Relaxed crystal structures

Zr2SeS2 (C2/m), relaxed in r2SCAN+rVV10:
{"group": "C2/m", "cell": {"a": 6.411, "b": 10.924, "c": 6.489, "beta": 111.02}, "sites": [["Zr", "2a", 0, 0, 0], ["Zr", "2d", 0, 0.5, 0.5], ["Zr", "4g", 0, 0.3212, 0], ["Se", "4i", 0.2322, 0, 0.7352], ["S", "8j", 0.2409, 0.3319, 0.745]]}

Zr2SeS2 (Fddd), relaxed in r2SCAN+rVV10:
{"group": "Fddd", "origin": 2, "cell": {"a": 10.627, "b": 7.284, "c": 21.915}, "sites": [["Zr", "16g", 0.125, 0.125, 0.0359], ["Zr", "16g", 0.125, 0.125, 0.3742], ["Se", "16f", 0.125, 0.3914, 0.125], ["S", "32h", 0.1231, 0.3681, 0.4591]]}

Sc6Se2S3 (C2/m), relaxed in r2SCAN+rVV10:
{"group": "C2/m", "cell": {"a": 6.384, "b": 11.07, "c": 6.472, "beta": 109.44}, "sites": [["Sc", "4i", 0.2588, 0, 0.2758], ["Sc", "8j", 0.2456, 0.1657, 0.7331], ["Se", "4g", 0, 0.1651, 0], ["S", "2c", 0, 0, 0.5], ["S", "4h", 0, 0.3301, 0.5]]}

In3Se2S2 (C2/m), relaxed in r2SCAN+rVV10:
{"group": "C2/m", "cell": {"a": 19.134, "b": 3.943, "c": 9.421, "beta": 104.29}, "sites": [["In", "2a", 0, 0, 0], ["In", "2d", 0, 0.5, 0.5], ["In", "4i", 0.7897, 0, 0.167], ["In", "4i", 0.8507, 0, 0.5812], ["Se", "4i", 0.4323, 0, 0.7229], ["S", "4i", 0.9146, 0, 0.3762], ["S", "4i", 0.2649, 0, 0.3505], ["Se", "4i", 0.3411, 0, 0.0214]]}

Ti3Se3S (P63/m), relaxed in r2SCAN+rVV10:
{"group": "P6_3/m", "cell": {"a": 9.74, "c": 3.476}, "sites": [["Ti", "6h", 0.4953, 0.1384, 0.25], ["Se", "6h", 0.3485, 0.3019, 0.25], ["S", "2c", "1/3", "2/3", 0.25]]}

Ti3Se3S (Cm), relaxed in r2SCAN+rVV10:
{"group": "Cm", "cell": {"a": 13.419, "b": 3.515, "c": 6.268, "beta": 115.97}, "sites": [["Ti", "2a", 0, 0, 0], ["Ti", "2a", 0.2619, 0, 0.2773], ["Ti", "2a", 0.756, 0, 0.7174], ["S", "2a", 0.3699, 0, 0.0153], ["Se", "2a", 0.6372, 0, 0.9642], ["Se", "2a", 0.8946, 0, 0.5434], ["Se", "2a", 0.123, 0, 0.4519]]}

Zr3Se3S (Cm), relaxed in r2SCAN+rVV10:
{"group": "Cm", "cell": {"a": 14.284, "b": 3.627, "c": 6.523, "beta": 115.61}, "sites": [["Zr", "2a", 0, 0, 0], ["Zr", "2a", 0.2604, 0, 0.2795], ["Zr", "2a", 0.7549, 0, 0.7138], ["S", "2a", 0.3707, 0, 0.0216], ["Se", "2a", 0.6338, 0, 0.9562], ["Se", "2a", 0.8978, 0, 0.5457], ["Se", "2a", 0.1173, 0, 0.4479]]}
